Relaxed point defects in HfSn3O8 (Cmmm)

Each is one defect in a periodic cell, named by the atoms that it adds and removes. Nearby atoms may have rearranged, and its site needn't be the most stable one. Unless it was free, the lattice is the bulk crystal's, which may come from another functional.

One O vacancy (Hf8O63Sn24, charge +2), loosely relaxed in r2SCAN:
95
Lattice="6.7752 -6.752 -6.4165 6.7752 6.752 -6.4165 6.7752 -6.752 6.4165" pbc="T T T"
O 13.641 -1.291 -11.281
O 11.493 0 -9.656
Sn 16.932 -3.378 -9.615
O 10.127 -4.741 -8.005
O 16.912 -4.709 -8.02
Sn 13.545 -3.375 -8.024
O 10.18 -2.076 -8.029
O 13.558 -1.313 -8.033
Sn 10.202 -0.001 -8.016
O 10.179 2.074 -8.03
O 8.102 -3.367 -6.417
Hf 10.164 -3.355 -6.417
O 12.229 -3.385 -6.417
O 14.856 -3.393 -6.417
Hf 16.929 -3.385 -6.417
Hf 6.809 0 -6.417
O 8.886 -0.001 -6.417
O 11.498 -0.001 -6.417
O 8.102 3.366 -6.417
Hf 10.164 3.353 -6.417
O 6.867 -5.462 -4.863
O 13.487 -8.055 -4.804
Sn 16.855 -6.753 -4.782
O 13.489 -5.451 -4.803
O 10.127 -4.742 -4.83
O 16.912 -4.709 -4.814
Sn 6.785 -3.376 -4.819
Sn 13.545 -3.375 -4.811
O 10.18 -2.076 -4.805
O 6.796 -1.324 -4.825
O 13.559 -1.313 -4.8
Sn 10.202 -0.001 -4.817
O 6.797 1.323 -4.825
O 10.179 2.074 -4.805
Sn 6.785 3.375 -4.819
Sn 10.32 -6.753 -4.654
O 4.769 0 -3.319
O 14.87 -10.126 -3.209
Sn 6.799 -6.753 -3.216
O 8.879 -6.754 -3.197
Sn 13.588 -6.753 -3.178
O 15.62 -6.754 -3.169
O 5.45 -3.39 -3.22
O 8.095 -3.374 -3.208
Sn 10.158 -3.376 -3.199
O 12.226 -3.363 -3.197
O 14.87 -3.378 -3.209
Sn 16.933 -3.377 -3.219
Sn 6.813 -0.001 -3.239
O 8.844 -0.001 -3.248
O 11.494 -0.001 -3.178
O 5.45 3.389 -3.221
O 8.094 3.374 -3.208
O 11.544 -6.752 -3.099
Sn 3.545 -0.001 -1.765
Sn 13.56 -10.128 -1.598
O 10.166 -8.816 -1.6
O 13.571 -8.076 -1.592
Sn 10.163 -6.753 -1.556
O 6.784 -5.44 -1.617
O 13.572 -5.429 -1.593
O 10.164 -4.69 -1.601
Sn 6.77 -3.378 -1.607
Sn 13.56 -3.376 -1.598
O 3.352 -2.012 -1.588
O 10.137 -2.045 -1.603
O 6.712 -1.303 -1.614
O 13.642 -1.29 -1.553
Sn 10.08 -0.001 -1.636
O 6.713 1.302 -1.614
O 12.236 -10.194 0
Hf 6.78 -6.753 0
O 8.842 -6.753 0
O 11.498 -6.752 -0.001
O 5.454 -3.369 -0.001
O 8.081 -3.36 0
Hf 10.153 -3.369 -0.001
O 12.236 -3.314 -0.001
O 4.541 0 -0.001
Hf 6.759 -0.001 -0.001
O 8.785 -0.001 -0.001
O 11.361 0 -0.001
Hf 13.269 0.001 0
O 10.166 -8.816 1.599
Sn 10.163 -6.753 1.555
O 6.784 -5.44 1.616
O 10.165 -4.69 1.599
Sn 6.769 -3.378 1.606
O 3.353 -2.012 1.587
O 10.139 -2.045 1.602
Sn 6.799 -6.753 3.216
O 8.879 -6.753 3.196
O 5.45 -3.391 3.22
Sn 10.157 -3.376 3.198
O 6.867 -5.462 4.863

One O vacancy (Hf8O63Sn24, charge +1, atomic moments summing to 0.6 μB), loosely relaxed in r2SCAN:
95
Lattice="6.7752 -6.752 -6.4165 6.7752 6.752 -6.4165 6.7752 -6.752 6.4165" pbc="T T T"
O 13.626 -1.301 -11.267
O 11.491 0 -9.653
O 12.233 -3.36 -9.634
O 10.138 -4.696 -8.01
O 16.926 -4.704 -8.019
Sn 13.551 -3.375 -8.022
O 10.178 -2.058 -8.031
O 13.552 -1.315 -8.028
Sn 10.185 -0.001 -8.019
O 10.177 2.057 -8.031
Hf 10.171 -3.353 -6.417
O 12.237 -3.376 -6.417
O 14.866 -3.381 -6.417
Hf 16.937 -3.376 -6.417
O 8.1 -3.347 -6.417
Hf 6.793 0 -6.417
O 8.865 -0.001 -6.417
O 11.491 0 -6.417
O 8.1 3.346 -6.417
Hf 10.171 3.352 -6.417
O 13.531 -8.065 -4.81
Sn 10.187 -6.753 -4.774
Sn 16.876 -6.753 -4.788
O 6.854 -5.452 -4.85
O 13.532 -5.44 -4.81
O 10.138 -4.696 -4.824
O 16.927 -4.704 -4.815
Sn 6.787 -3.373 -4.817
Sn 13.551 -3.375 -4.812
O 10.178 -2.058 -4.803
O 6.768 -1.317 -4.814
O 13.553 -1.315 -4.806
Sn 10.185 -0.001 -4.815
O 6.769 1.316 -4.814
O 10.177 2.057 -4.803
Sn 6.787 3.372 -4.817
O 14.874 -10.124 -3.21
Sn 6.787 -6.753 -3.212
O 8.848 -6.754 -3.189
O 11.485 -6.752 -3.198
Sn 13.547 -6.753 -3.201
O 15.606 -6.754 -3.183
O 5.458 -3.395 -3.218
O 8.099 -3.372 -3.208
Sn 10.164 -3.372 -3.204
O 12.233 -3.359 -3.2
O 14.874 -3.38 -3.21
Sn 16.939 -3.381 -3.214
O 4.71 0 -3.219
Sn 6.771 -0.001 -3.217
O 8.83 -0.001 -3.235
O 11.491 -0.001 -3.182
O 8.099 3.372 -3.208
Sn 10.164 3.371 -3.203
Sn 13.562 -10.125 -1.601
O 10.174 -8.816 -1.604
O 13.543 -8.069 -1.603
Sn 10.17 -6.753 -1.59
O 6.778 -5.438 -1.612
O 13.544 -5.436 -1.603
O 10.172 -4.689 -1.604
Sn 6.776 -3.378 -1.606
Sn 13.562 -3.38 -1.601
O 3.363 -2.057 -1.593
O 10.152 -2.049 -1.602
O 6.756 -1.313 -1.608
O 13.628 -1.301 -1.567
Sn 3.411 -0.001 -1.643
Sn 10.101 -0.001 -1.63
O 6.757 1.312 -1.608
O 12.241 -10.178 0
Hf 6.785 -6.753 0
O 8.853 -6.753 -0.001
O 11.487 -6.752 -0.001
O 5.462 -3.378 -0.001
O 8.091 -3.371 -0.001
Hf 10.162 -3.378 -0.001
O 12.241 -3.329 -0.001
O 4.662 0 -0.001
Hf 6.769 -0.001 -0.001
O 8.823 -0.001 -0.001
O 11.419 0 -0.001
Hf 13.355 0 0
O 10.174 -8.816 1.603
Sn 10.171 -6.753 1.589
O 6.779 -5.438 1.611
O 10.173 -4.689 1.603
Sn 6.776 -3.378 1.605
O 3.364 -2.057 1.592
O 10.153 -2.049 1.601
Sn 6.787 -6.753 3.211
O 8.848 -6.753 3.188
O 5.458 -3.395 3.217
Sn 10.164 -3.373 3.202
O 6.852 -5.452 4.849

One Hf vacancy (Hf7O64Sn24, charge -4), loosely relaxed in r2SCAN:
95
Lattice="6.7752 -6.752 -6.4165 6.7752 6.752 -6.4165 6.7752 -6.752 6.4165" pbc="T T T"
O 13.55 -1.413 -11.102
O 11.464 0 -9.603
O 10.157 -4.672 -8.034
O 16.944 -4.672 -8.035
Sn 13.551 -3.363 -8.022
O 10.172 -2.054 -8.014
O 13.55 -1.314 -8.015
Sn 10.16 0 -8.032
O 10.171 2.055 -8.016
O 8.889 -6.745 -6.419
O 18.213 -6.736 -6.417
Hf 10.137 -3.399 -6.418
O 12.229 -3.384 -6.417
O 14.873 -3.383 -6.418
O 8.099 -3.286 -6.419
Hf 6.775 0.003 -6.417
O 8.846 0.002 -6.418
O 11.469 0.002 -6.418
O 8.098 3.285 -6.418
Hf 10.137 3.395 -6.418
Sn 10.085 -6.751 -4.851
Sn 17.014 -6.752 -4.85
O 13.551 -8.073 -4.82
O 13.553 -5.432 -4.819
O 10.155 -4.672 -4.801
O 16.943 -4.672 -4.8
Sn 6.777 -3.404 -4.811
Sn 13.551 -3.364 -4.813
O 10.172 -2.055 -4.822
O 6.776 -1.311 -4.809
O 13.551 -1.314 -4.819
Sn 10.159 0 -4.803
O 6.777 1.312 -4.807
O 10.172 2.055 -4.819
Sn 6.775 3.406 -4.811
O 6.782 -5.337 -4.683
Sn 6.775 -6.751 -3.33
O 12.212 -10.04 -3.238
O 14.889 -10.043 -3.237
O 8.862 -6.755 -3.186
O 11.478 -6.753 -3.236
Sn 13.55 -6.753 -3.221
O 15.623 -6.755 -3.235
O 12.213 -3.461 -3.238
O 14.888 -3.457 -3.237
Sn 3.388 -3.374 -3.209
Sn 10.163 -3.374 -3.21
O 5.437 -3.291 -3.182
O 8.114 -3.287 -3.18
O 4.704 -0.001 -3.184
Sn 6.776 -0.001 -3.198
O 8.848 -0.002 -3.183
O 11.465 -0.002 -3.234
O 5.438 3.292 -3.181
O 8.114 3.293 -3.182
Sn 3.388 3.378 -3.209
O 13.546 -1.413 -1.732
Sn 13.55 -10.156 -1.608
O 10.155 -8.807 -1.596
O 13.55 -8.063 -1.609
Sn 10.167 -6.753 -1.616
O 6.776 -5.438 -1.6
O 13.551 -5.44 -1.612
O 10.153 -4.698 -1.6
Sn 6.775 -3.389 -1.607
Sn 13.55 -3.347 -1.608
O 3.38 -2.079 -1.614
O 10.175 -2.08 -1.613
O 6.774 -1.321 -1.599
Sn 3.314 0 -1.568
Sn 10.241 0 -1.569
O 6.776 1.321 -1.599
Hf 10.19 -10.154 -0.001
O 12.228 -10.039 0
Hf 6.775 -6.751 -0.001
O 8.858 -6.75 -0.001
O 11.48 -6.749 -0.001
O 12.227 -3.469 -0.001
O 5.454 -3.37 -0.002
O 8.097 -3.37 -0.001
Hf 10.189 -3.359 -0.001
O 4.735 0 0
Hf 6.776 0 -0.001
O 8.817 -0.003 -0.002
O 10.155 -8.807 1.594
Sn 10.166 -6.753 1.614
O 6.776 -5.437 1.597
O 10.154 -4.698 1.597
Sn 6.775 -3.389 1.604
O 3.378 -2.079 1.612
O 10.174 -2.08 1.611
O 8.862 -6.753 3.185
Sn 3.388 -3.374 3.207
Sn 6.776 -6.753 3.328
O 6.769 -5.337 4.68

One Hf vacancy (Hf7O64Sn24, charge -3, atomic moments summing to 0.8 μB), loosely relaxed in r2SCAN:
95
Lattice="6.7752 -6.752 -6.4165 6.7752 6.752 -6.4165 6.7752 -6.752 6.4165" pbc="T T T"
O 13.551 -1.399 -11.128
O 11.469 0.001 -9.61
O 10.153 -4.677 -8.025
O 16.947 -4.677 -8.026
Sn 13.551 -3.363 -8.024
O 10.174 -2.054 -8.019
O 13.55 -1.312 -8.021
Sn 10.161 0 -8.03
O 10.172 2.055 -8.021
O 18.238 -6.745 -6.417
Hf 10.144 -3.385 -6.418
O 12.231 -3.379 -6.417
O 14.871 -3.378 -6.418
O 8.1 -3.293 -6.418
Hf 6.776 0.002 -6.417
O 8.847 0.001 -6.418
O 11.471 0.002 -6.417
O 8.1 3.293 -6.418
Hf 10.144 3.383 -6.418
O 13.551 -8.072 -4.821
Sn 10.102 -6.752 -4.839
Sn 16.995 -6.752 -4.839
O 13.552 -5.431 -4.82
O 10.153 -4.677 -4.81
O 16.946 -4.677 -4.809
Sn 6.776 -3.394 -4.815
Sn 13.551 -3.363 -4.811
O 10.174 -2.055 -4.816
O 6.775 -1.31 -4.808
O 13.551 -1.312 -4.814
Sn 10.16 0 -4.805
O 6.777 1.311 -4.807
O 10.173 2.055 -4.815
Sn 6.776 3.396 -4.815
O 6.781 -5.352 -4.71
Sn 6.776 -6.753 -3.316
O 12.215 -10.057 -3.231
O 14.887 -10.057 -3.231
O 8.857 -6.754 -3.192
O 11.479 -6.752 -3.231
Sn 13.55 -6.753 -3.22
O 15.622 -6.754 -3.23
Sn 3.388 -3.374 -3.209
Sn 10.163 -3.375 -3.209
O 12.215 -3.445 -3.23
O 14.887 -3.443 -3.23
O 5.44 -3.307 -3.189
O 8.112 -3.304 -3.188
O 4.704 0 -3.188
Sn 6.776 0 -3.199
O 8.847 -0.001 -3.188
O 11.469 -0.001 -3.226
O 5.44 3.307 -3.188
O 8.112 3.308 -3.188
Sn 3.388 3.377 -3.209
O 13.547 -1.4 -1.707
Sn 13.551 -10.147 -1.604
O 10.154 -8.807 -1.602
O 13.55 -8.063 -1.61
Sn 10.166 -6.752 -1.613
O 6.776 -5.439 -1.605
O 13.551 -5.441 -1.612
O 10.153 -4.697 -1.605
Sn 6.776 -3.388 -1.608
Sn 13.551 -3.357 -1.604
O 3.378 -2.074 -1.607
O 10.174 -2.074 -1.607
O 6.774 -1.32 -1.598
Sn 3.33 0 -1.58
Sn 10.223 0 -1.58
O 6.775 1.321 -1.599
Hf 10.183 -10.138 -0.001
O 12.227 -10.046 -0.001
Hf 6.776 -6.751 -0.001
O 8.856 -6.751 -0.001
O 11.48 -6.75 -0.001
O 12.227 -3.461 -0.001
O 5.456 -3.375 -0.001
O 8.095 -3.374 -0.001
Hf 10.182 -3.37 -0.001
O 2.085 0.002 -0.002
O 4.722 0.001 -0.001
Hf 6.775 0.001 -0.001
O 8.828 -0.001 -0.002
O 10.154 -8.807 1.6
Sn 10.166 -6.752 1.612
O 6.777 -5.439 1.603
O 10.153 -4.697 1.602
Sn 6.776 -3.388 1.605
O 3.378 -2.074 1.605
O 10.175 -2.075 1.605
O 8.857 -6.754 3.191
Sn 3.388 -3.375 3.207
Sn 6.776 -6.752 3.314
O 6.772 -5.352 4.708

One Sn vacancy (Hf8O64Sn23, charge -4), loosely relaxed in r2SCAN:
95
Lattice="6.7752 -6.752 -6.4165 6.7752 6.752 -6.4165 6.7752 -6.752 6.4165" pbc="T T T"
O 13.55 -1.453 -11.411
Sn 10.176 -3.366 -9.624
Sn 16.926 -3.366 -9.624
O 11.418 0 -9.624
Sn 10.221 -0.001 -8.055
O 10.151 -4.697 -8.023
O 16.95 -4.697 -8.023
Sn 13.551 -3.384 -8.016
O 10.173 -2.079 -8.016
O 10.172 2.079 -8.018
O 13.547 -1.453 -7.836
O 11.475 -6.751 -6.39
Hf 13.551 -6.751 -6.387
O 15.627 -6.753 -6.391
O 12.218 -3.477 -6.388
O 14.885 -3.473 -6.388
Hf 10.164 -3.377 -6.415
O 8.11 -3.28 -6.442
O 8.852 -0.001 -6.44
O 11.46 0.004 -6.4
O 8.11 3.278 -6.442
Hf 6.776 -6.752 -6.236
O 6.776 -5.3 -4.991
O 13.551 -8.08 -4.811
Sn 10.108 -6.753 -4.774
Sn 16.995 -6.752 -4.776
O 13.553 -5.425 -4.81
O 10.154 -4.674 -4.813
O 16.947 -4.673 -4.813
Sn 6.776 -3.369 -4.814
Sn 13.551 -3.349 -4.817
O 10.177 -2.056 -4.809
O 6.775 -1.3 -4.818
O 13.551 -1.31 -4.799
Sn 10.167 0 -4.824
O 6.778 1.3 -4.816
O 10.174 2.056 -4.807
Sn 6.776 3.368 -4.814
O 12.224 -10.118 -3.207
O 14.879 -10.117 -3.207
O 8.909 -6.754 -3.207
O 11.534 -6.752 -3.207
Sn 13.552 -6.753 -3.207
O 15.57 -6.754 -3.207
Sn 3.4 -3.385 -3.207
Sn 10.152 -3.385 -3.207
O 12.224 -3.387 -3.207
O 14.879 -3.386 -3.207
O 5.447 -3.275 -3.207
O 8.106 -3.274 -3.207
O 4.711 0 -3.207
Sn 6.776 -0.001 -3.207
O 8.84 -0.002 -3.207
O 11.463 0.001 -3.207
O 5.447 3.274 -3.207
O 8.105 3.278 -3.207
Sn 13.551 -10.156 -1.597
O 10.156 -8.831 -1.6
O 13.551 -8.08 -1.603
Sn 10.108 -6.752 -1.64
O 13.552 -5.425 -1.604
O 10.154 -4.673 -1.601
Sn 6.776 -3.369 -1.6
Sn 13.551 -3.349 -1.597
O 3.377 -2.056 -1.605
O 10.176 -2.056 -1.606
O 6.775 -1.3 -1.596
O 13.551 -1.31 -1.615
Sn 3.385 0 -1.59
Sn 10.167 0 -1.59
O 6.777 1.3 -1.598
O 6.777 -5.3 -1.423
Hf 6.776 -6.752 -0.179
Hf 10.163 -10.129 0.001
O 12.218 -10.033 -0.026
O 8.868 -6.753 0.016
O 11.475 -6.751 -0.023
Hf 13.551 -6.751 -0.027
O 12.218 -3.475 -0.026
Hf 3.388 -3.377 0.001
Hf 10.164 -3.376 0.001
O 5.443 -3.281 0.028
O 8.11 -3.279 0.028
O 2.093 0 -0.013
O 11.46 0.001 -0.014
O 10.152 -8.808 1.608
Sn 10.16 -6.752 1.593
O 6.778 -5.443 1.617
O 10.151 -4.697 1.609
Sn 6.776 -3.403 1.599
O 3.381 -2.079 1.602
O 10.173 -2.079 1.602
Sn 6.776 -6.753 3.209
O 8.864 -6.753 3.21
O 6.777 -5.443 4.801

One Sn vacancy (Hf8O64Sn23, charge -3, atomic moments summing to 0.8 μB), loosely relaxed in r2SCAN:
95
Lattice="6.7752 -6.752 -6.4165 6.7752 6.752 -6.4165 6.7752 -6.752 6.4165" pbc="T T T"
O 13.55 -1.448 -11.408
Sn 16.929 -3.376 -9.624
O 11.447 0 -9.624
O 10.152 -4.696 -8.02
O 16.948 -4.696 -8.02
Sn 13.551 -3.396 -8.017
O 10.182 -2.074 -8.023
Sn 10.204 -0.001 -8.042
O 10.18 2.072 -8.024
O 13.549 -1.449 -7.838
O 11.476 -6.751 -6.397
Hf 13.551 -6.751 -6.387
O 15.626 -6.752 -6.397
O 12.22 -3.464 -6.391
O 14.883 -3.461 -6.392
Hf 10.164 -3.377 -6.415
O 8.107 -3.29 -6.439
O 8.851 -0.001 -6.434
O 11.461 0.002 -6.403
O 8.108 3.29 -6.439
Hf 6.776 -6.752 -6.261
O 6.777 -5.305 -4.991
O 13.551 -8.078 -4.808
Sn 10.124 -6.752 -4.788
Sn 16.979 -6.752 -4.789
O 13.553 -5.427 -4.807
O 10.146 -4.679 -4.807
O 16.955 -4.679 -4.807
Sn 6.776 -3.357 -4.814
Sn 13.551 -3.351 -4.815
O 10.175 -2.057 -4.811
O 6.776 -1.299 -4.817
O 13.551 -1.31 -4.801
Sn 10.168 0 -4.819
O 6.777 1.298 -4.817
O 10.173 2.056 -4.81
Sn 6.776 3.356 -4.813
O 12.224 -10.12 -3.207
O 14.879 -10.118 -3.207
O 8.883 -6.754 -3.206
O 11.519 -6.752 -3.207
Sn 13.552 -6.753 -3.207
O 15.585 -6.754 -3.207
Sn 3.398 -3.376 -3.207
Sn 10.154 -3.376 -3.207
O 12.224 -3.386 -3.207
O 14.879 -3.385 -3.207
O 5.449 -3.289 -3.207
O 8.103 -3.287 -3.207
O 4.712 0 -3.207
Sn 6.776 -0.001 -3.207
O 8.84 -0.001 -3.207
O 11.466 0 -3.207
O 5.449 3.287 -3.207
O 8.103 3.289 -3.207
Sn 3.398 3.376 -3.207
Sn 13.551 -10.154 -1.599
O 10.148 -8.826 -1.607
O 13.55 -8.078 -1.606
Sn 10.125 -6.753 -1.625
O 13.552 -5.427 -1.607
O 10.147 -4.679 -1.607
Sn 6.776 -3.356 -1.601
Sn 13.551 -3.351 -1.599
O 3.378 -2.057 -1.603
O 10.174 -2.057 -1.603
O 6.775 -1.299 -1.597
O 13.551 -1.31 -1.614
Sn 3.384 0 -1.594
Sn 10.167 0 -1.595
O 6.777 1.298 -1.598
O 6.777 -5.304 -1.423
Hf 6.777 -6.752 -0.153
Hf 10.164 -10.129 0.001
O 12.22 -10.044 -0.022
O 8.867 -6.753 0.013
O 11.477 -6.751 -0.017
Hf 13.552 -6.752 -0.027
O 12.22 -3.463 -0.022
Hf 3.388 -3.377 0.001
Hf 10.164 -3.376 0.001
O 5.444 -3.292 0.025
O 8.108 -3.291 0.025
O 2.092 -0.001 -0.01
O 11.46 0.001 -0.011
O 10.154 -8.809 1.605
Sn 10.159 -6.752 1.597
O 6.777 -5.442 1.616
O 10.153 -4.696 1.606
Sn 6.776 -3.402 1.602
O 3.373 -2.073 1.609
O 10.181 -2.073 1.609
Sn 6.776 -6.752 3.209
O 8.862 -6.753 3.21
O 6.776 -5.443 4.803

One interstitial O atom (Hf8O65Sn24, charge -2), loosely relaxed in r2SCAN:
97
Lattice="6.7752 -6.752 -6.4165 6.7752 6.752 -6.4165 6.7752 -6.752 6.4165" pbc="T T T"
O 13.514 -1.328 -11.214
O 14.855 -3.378 -9.61
O 11.481 -0.03 -9.62
Sn 13.545 -0.02 -9.618
O 10.311 -2.093 -8.177
O 10.383 2.074 -8.196
O 10.133 -4.688 -7.979
O 16.92 -4.707 -8.025
Sn 13.502 -3.399 -8.015
O 13.547 -1.337 -8.017
Sn 10.125 -0.007 -7.983
O 8.988 1.123 -6.477
O 8.043 -3.588 -6.418
O 12.189 -3.364 -6.42
O 14.837 -3.4 -6.416
Hf 16.915 -3.433 -6.421
Hf 10.045 -3.122 -6.407
O 8.99 -1.158 -6.364
Hf 7.158 -0.019 -6.417
O 11.491 -0.02 -6.417
Hf 10.044 3.08 -6.429
O 8.043 3.551 -6.416
O 10.128 -4.696 -4.852
Sn 10.128 -0.034 -4.851
O 13.552 -8.084 -4.812
Sn 10.134 -6.777 -4.83
Sn 16.941 -6.769 -4.793
O 6.735 -5.46 -4.798
O 13.549 -5.458 -4.817
O 16.93 -4.703 -4.814
Sn 6.765 -3.39 -4.817
Sn 13.498 -3.397 -4.817
O 6.775 -1.324 -4.812
O 13.547 -1.337 -4.815
O 6.81 1.289 -4.811
Sn 6.765 3.357 -4.812
O 10.311 2.051 -4.659
O 10.38 -2.113 -4.641
Sn 10.157 -10.079 -3.203
O 12.232 -10.08 -3.182
O 8.852 -6.773 -3.183
O 11.481 -6.778 -3.228
Sn 13.536 -6.768 -3.204
O 15.604 -6.756 -3.195
Sn 10.161 -3.476 -3.193
O 12.238 -3.479 -3.176
O 8.084 -3.405 -3.197
O 14.859 -3.386 -3.221
O 5.463 -3.311 -3.243
O 4.706 -0.014 -3.19
Sn 6.762 -0.023 -3.213
O 8.831 -0.034 -3.223
O 11.48 -0.011 -3.214
Sn 13.545 -0.018 -3.216
O 5.458 3.288 -3.235
Sn 13.541 -10.146 -1.606
O 10.157 -8.824 -1.582
O 13.586 -8.079 -1.607
Sn 10.239 -6.774 -1.573
O 6.774 -5.454 -1.602
O 13.546 -5.466 -1.606
O 10.156 -4.725 -1.573
Sn 6.722 -3.394 -1.602
Sn 13.54 -3.398 -1.601
O 3.353 -2.095 -1.567
O 10.155 -2.088 -1.604
O 6.773 -1.334 -1.602
O 13.51 -1.329 -1.621
Sn 3.36 -0.015 -1.588
Sn 10.166 -0.022 -1.623
O 6.778 1.292 -1.604
O 12.215 -10.149 -0.005
Hf 6.8 -6.773 -0.001
O 8.872 -6.772 0
O 11.58 -6.773 -0.001
O 5.414 -3.427 0.002
O 8.061 -3.389 -0.002
Hf 10.139 -3.359 0.003
O 12.215 -3.393 0.004
O 2.035 -0.02 -0.001
O 4.698 -0.021 -0.001
Hf 6.761 -0.021 0
O 8.846 -0.022 0
O 11.464 -0.02 0
Hf 13.54 -0.02 -0.001
O 10.156 -8.818 1.571
Sn 10.24 -6.769 1.571
O 6.772 -5.455 1.599
O 10.158 -4.72 1.58
Sn 6.726 -3.393 1.597
O 3.357 -2.104 1.561
O 10.145 -2.084 1.608
Sn 10.161 -10.067 3.192
O 8.852 -6.77 3.182
Sn 10.157 -3.465 3.201
O 8.079 -3.415 3.192
O 6.738 -5.462 4.798

One interstitial O atom (Hf8O65Sn24, charge -1, atomic moments summing to 0.9 μB), loosely relaxed in r2SCAN:
97
Lattice="6.7752 -6.752 -6.4165 6.7752 6.752 -6.4165 6.7752 -6.752 6.4165" pbc="T T T"
O 13.538 -1.335 -11.225
O 11.487 -0.022 -9.634
Sn 13.55 -0.02 -9.623
O 10.304 -2.095 -8.139
O 10.323 2.061 -8.149
O 10.146 -4.695 -7.978
O 16.928 -4.707 -8.026
Sn 13.531 -3.396 -8.021
O 13.542 -1.334 -8.018
Sn 10.142 -0.016 -8.02
O 8.076 -3.457 -6.416
O 12.221 -3.379 -6.418
O 14.855 -3.393 -6.417
Hf 16.931 -3.428 -6.418
Hf 10.125 -3.216 -6.415
O 8.887 -1.029 -6.393
Hf 6.968 -0.017 -6.418
O 11.454 -0.016 -6.417
Hf 13.566 -0.019 -6.417
O 8.878 1.007 -6.45
Hf 10.122 3.167 -6.421
O 8.074 3.421 -6.418
O 10.147 -4.699 -4.854
O 13.556 -8.087 -4.816
Sn 10.141 -6.775 -4.83
Sn 16.937 -6.769 -4.802
O 6.765 -5.455 -4.808
O 13.557 -5.456 -4.816
O 16.93 -4.705 -4.809
Sn 6.77 -3.388 -4.811
Sn 13.532 -3.396 -4.813
O 6.736 -1.328 -4.797
O 13.543 -1.334 -4.817
Sn 10.145 -0.025 -4.813
O 6.747 1.291 -4.796
Sn 6.769 3.353 -4.811
O 10.318 -2.103 -4.689
O 10.302 2.051 -4.694
Sn 10.168 -10.093 -3.204
O 12.239 -10.105 -3.194
O 8.848 -6.775 -3.193
O 11.471 -6.776 -3.232
Sn 13.529 -6.772 -3.213
O 15.603 -6.77 -3.195
Sn 10.168 -3.457 -3.198
O 8.096 -3.404 -3.204
O 12.239 -3.441 -3.194
O 14.87 -3.386 -3.213
O 5.465 -3.348 -3.226
O 4.697 -0.018 -3.186
Sn 6.754 -0.021 -3.205
O 8.829 -0.023 -3.223
O 11.487 -0.02 -3.2
Sn 13.55 -0.02 -3.21
O 5.463 3.311 -3.224
O 8.094 3.367 -3.204
Sn 13.545 -10.142 -1.606
O 10.166 -8.825 -1.587
O 13.523 -8.081 -1.62
Sn 10.214 -6.773 -1.585
O 6.769 -5.456 -1.602
O 13.504 -5.461 -1.624
O 10.165 -4.722 -1.584
Sn 6.754 -3.394 -1.604
Sn 13.543 -3.4 -1.607
O 3.372 -2.094 -1.561
O 10.156 -2.085 -1.607
O 6.78 -1.335 -1.601
O 13.537 -1.335 -1.609
Sn 3.366 -0.019 -1.588
Sn 10.162 -0.02 -1.614
O 6.782 1.296 -1.603
O 12.23 -10.162 -0.002
O 8.861 -6.772 -0.001
O 11.547 -6.771 0
O 5.444 -3.416 0
O 8.079 -3.396 -0.001
Hf 10.154 -3.365 0
O 12.229 -3.383 0.001
O 2.046 -0.021 -0.001
O 4.701 -0.02 -0.001
Hf 6.763 -0.019 -0.001
O 8.847 -0.02 0
O 11.469 -0.018 0
Hf 13.54 -0.019 -0.001
O 10.166 -8.822 1.582
Sn 10.213 -6.771 1.584
O 6.769 -5.457 1.601
O 10.165 -4.72 1.586
Sn 6.756 -3.394 1.602
O 3.373 -2.1 1.557
O 10.155 -2.083 1.607
Sn 10.169 -10.086 3.199
O 8.848 -6.773 3.192
Sn 10.167 -3.451 3.2
O 8.094 -3.404 3.202
O 6.765 -5.455 4.806
